Relaxed crystal structures

Pr2BC (C2/m), relaxed in r2SCAN+rVV10:
{"group": "C2/m", "cell": {"a": 13.494, "b": 3.701, "c": 9.581, "beta": 131.34}, "sites": [["Pr", "4i", 0.0581, 0, 0.3573], ["Pr", "4i", 0.2909, 0, 0.8781], ["B", "4i", 0.4267, 0, 0.3927], ["C", "4i", 0.3733, 0, 0.1979]]}

PrPt2B2C (I4/mmm), relaxed in r2SCAN+rVV10:
{"group": "I4/mmm", "cell": {"a": 3.844, "c": 10.77}, "sites": [["Pr", "2a", 0, 0, 0], ["C", "2b", 0, 0, 0.5], ["Pt", "4d", 0, 0.5, 0.25], ["B", "4e", 0, 0, 0.3626]]}

PrAl3C3 (P63/mmc), relaxed in r2SCAN+rVV10:
{"group": "P6_3/mmc", "cell": {"a": 3.472, "c": 17.737}, "sites": [["Pr", "2a", 0, 0, 0], ["Al", "4f", "1/3", "2/3", 0.1379], ["Al", "2d", "1/3", "2/3", 0.75], ["C", "4f", "1/3", "2/3", 0.6001], ["C", "2c", "1/3", "2/3", 0.25]]}

Pr2Pd6B (Fm-3m), relaxed in r2SCAN+rVV10:
{"group": "Fm-3m", "cell": {"a": 8.485}, "sites": [["B", "4a", 0, 0, 0], ["Pr", "8c", 0.25, 0.25, 0.25], ["Pd", "24e", 0.2564, 0, 0]]}

PrPd7B (P4/nmm), relaxed in r2SCAN+rVV10:
{"group": "P4/nmm", "origin": 2, "cell": {"a": 5.866, "c": 8.111}, "sites": [["Pr", "2a", 0.75, 0.25, 0], ["Pd", "2b", 0.75, 0.25, 0.5], ["Pd", "2c", 0.25, 0.25, -0.0134], ["Pd", "2c", 0.25, 0.25, 0.5044], ["Pd", "8j", 0.5043, 0.5043, 0.2655], ["B", "2c", 0.25, 0.25, 0.2512]]}

PrPd8B (Cmmm), relaxed in r2SCAN+rVV10:
{"group": "Cmmm", "cell": {"a": 4.152, "b": 35.727, "c": 4.214}, "sites": [["Pd", "2b", 0.5, 0, 0], ["Pd", "2d", 0, 0, 0.5], ["Pr", "4i", 0, 0.058, 0], ["Pd", "4j", 0, 0.4416, 0.5], ["Pd", "4i", 0, 0.3838, 0], ["Pd", "4j", 0, 0.1143, 0.5], ["Pd", "4i", 0, 0.1729, 0], ["Pd", "4j", 0, 0.3293, 0.5], ["B", "4j", 0, 0.1705, 0.5], ["Pd", "4i", 0, 0.2746, 0], ["Pd", "4j", 0, 0.226, 0.5]]}

PrRh2B2C (I4/mmm), relaxed in r2SCAN+rVV10:
{"group": "I4/mmm", "cell": {"a": 3.856, "c": 10.244}, "sites": [["Pr", "2a", 0, 0, 0], ["C", "2b", 0, 0, 0.5], ["Rh", "4d", 0, 0.5, 0.25], ["B", "4e", 0, 0, 0.3536]]}

PrRh6B2C (I4/mmm), relaxed in r2SCAN+rVV10:
{"group": "I4/mmm", "cell": {"a": 3.781, "c": 18.397}, "sites": [["Pr", "2a", 0, 0, 0], ["C", "2b", 0, 0, 0.5], ["Rh", "8g", 0, 0.5, 0.1472], ["Rh", "4e", 0, 0, 0.2488], ["B", "4e", 0, 0, 0.4199]]}

Li6Pr2BC (C2/m), relaxed in r2SCAN+rVV10:
{"group": "C2/m", "cell": {"a": 14.339, "b": 3.66, "c": 16.69, "beta": 94.06}, "sites": [["Pr", "4i", 0.446, 0, 0.1047], ["Pr", "4i", 0.7015, 0, 0.083], ["B", "4i", 0.9438, 0, 0.9841], ["C", "4i", 0.8512, 0, 0.0196], ["Li", "4i", 0.5846, 0, 0.2869], ["Li", "4i", 0.9094, 0, 0.2906], ["Li", "4i", 0.2505, 0, 0.2774], ["Li", "4i", 0.0811, 0, 0.4255], ["Li", "4i", 0.4158, 0, 0.4327], ["Li", "4i", 0.7497, 0, 0.4279]]}

Li7Pr2C (P2/m), relaxed in r2SCAN+rVV10:
{"group": "P2/m", "cell": {"a": 6.529, "b": 3.654, "c": 19.158, "beta": 93.37}, "sites": [["C", "1a", 0, 0, 0], ["C", "1e", 0.5, 0.5, 0], ["Pr", "2m", 0.6808, 0, 0.0735], ["Pr", "2n", 0.1789, 0.5, 0.0762], ["Li", "2m", 0.9748, 0, 0.2332], ["Li", "2m", 0.4579, 0, 0.2349], ["Li", "2n", 0.7284, 0.5, 0.3191], ["Li", "2n", 0.2266, 0.5, 0.3239], ["Li", "2m", 0.9865, 0, 0.4111], ["Li", "2m", 0.4896, 0, 0.4105], ["Li", "2n", 0.2511, 0.5, 0.5002]]}

Li7Pr2C (P2/m), relaxed in r2SCAN:
{"group": "P2/m", "cell": {"a": 6.558, "b": 3.669, "c": 19.151, "beta": 93.33}, "sites": [["C", "1a", 0, 0, 0], ["C", "1e", 0.5, 0.5, 0], ["Pr", "2m", 0.6804, 0, 0.0734], ["Pr", "2n", 0.1783, 0.5, 0.0762], ["Li", "2m", 0.9699, 0, 0.2339], ["Li", "2m", 0.4523, 0, 0.2358], ["Li", "2n", 0.7248, 0.5, 0.3198], ["Li", "2n", 0.2224, 0.5, 0.325], ["Li", "2m", 0.9835, 0, 0.4116], ["Li", "2m", 0.4883, 0, 0.4111], ["Li", "2n", 0.251, 0.5, 0.5002]]}

Li7Pr2C (P4/nmm), relaxed in r2SCAN+rVV10:
{"group": "P4/nmm", "origin": 2, "cell": {"a": 3.77, "c": 32.569}, "sites": [["Pr", "2c", 0.25, 0.25, 0.0388], ["C", "2c", 0.25, 0.25, 0.9537], ["Pr", "2c", 0.25, 0.25, 0.8806], ["Li", "2c", 0.25, 0.25, 0.1887], ["Li", "2c", 0.25, 0.25, 0.7658], ["Li", "2c", 0.25, 0.25, 0.2822], ["Li", "2c", 0.25, 0.25, 0.669], ["Li", "2c", 0.25, 0.25, 0.3786], ["Li", "2c", 0.25, 0.25, 0.572], ["Li", "2c", 0.25, 0.25, 0.4756]]}

Li7Pr2C (P21/m), relaxed in r2SCAN+rVV10:
{"group": "P2_1/m", "cell": {"a": 6.525, "b": 3.663, "c": 37.955, "beta": 91.64}, "sites": [["Pr", "2e", 0.1357, 0.75, 0.0509], ["Pr", "2e", 0.6344, 0.25, 0.0506], ["C", "2e", 0.4755, 0.75, 0.0888], ["C", "2e", 0.9744, 0.25, 0.0886], ["Pr", "2e", 0.8137, 0.75, 0.1256], ["Pr", "2e", 0.3146, 0.25, 0.1267], ["Li", "2e", 0.0718, 0.75, 0.2074], ["Li", "2e", 0.5565, 0.75, 0.206], ["Li", "2e", 0.324, 0.25, 0.2523], ["Li", "2e", 0.8208, 0.25, 0.2503], ["Li", "2e", 0.0776, 0.75, 0.2968], ["Li", "2e", 0.5817, 0.75, 0.2967], ["Li", "2e", 0.3379, 0.25, 0.3417], ["Li", "2e", 0.8384, 0.25, 0.3417], ["Li", "2e", 0.098, 0.75, 0.3868], ["Li", "2e", 0.5988, 0.75, 0.3866], ["Li", "2e", 0.3589, 0.25, 0.4321], ["Li", "2e", 0.8584, 0.25, 0.4321], ["Li", "2e", 0.1199, 0.75, 0.4772], ["Li", "2e", 0.619, 0.75, 0.477]]}

Li7Pr2C (C2/m), relaxed in r2SCAN+rVV10:
{"group": "C2/m", "cell": {"a": 32.266, "b": 3.717, "c": 18.823, "beta": 90.93}, "sites": [["C", "2a", 0, 0, 0], ["C", "4i", 0.2, 0, -0.0022], ["C", "4i", 0.4001, 0, 0.0031], ["Pr", "4i", 0.0679, 0, 0.0742], ["Pr", "4i", 0.2666, 0, 0.0766], ["Pr", "4i", 0.4682, 0, 0.0769], ["Pr", "4i", 0.6669, 0, 0.0732], ["Pr", "4i", 0.8676, 0, 0.0791], ["Li", "4i", -0.0017, 0, 0.2434], ["Li", "4i", 0.1453, 0, 0.2428], ["Li", "4i", 0.2882, 0, 0.2549], ["Li", "4i", 0.424, 0, 0.2475], ["Li", "4i", 0.5725, 0, 0.2443], ["Li", "4i", 0.7182, 0, 0.245], ["Li", "4i", 0.8551, 0, 0.2577], ["Li", "4i", 0.0711, 0, 0.3716], ["Li", "4i", 0.2149, 0, 0.372], ["Li", "4i", 0.3573, 0, 0.3825], ["Li", "4i", 0.4997, 0, 0.3721], ["Li", "4i", 0.643, 0, 0.3699], ["Li", "4i", 0.7863, 0, 0.3802], ["Li", "4i", 0.9284, 0, 0.3761], ["Li", "2c", 0, 0, 0.5], ["Li", "4i", 0.1423, 0, 0.494], ["Li", "4i", 0.2859, 0, 0.504], ["Li", "4i", 0.4293, 0, 0.5027]]}
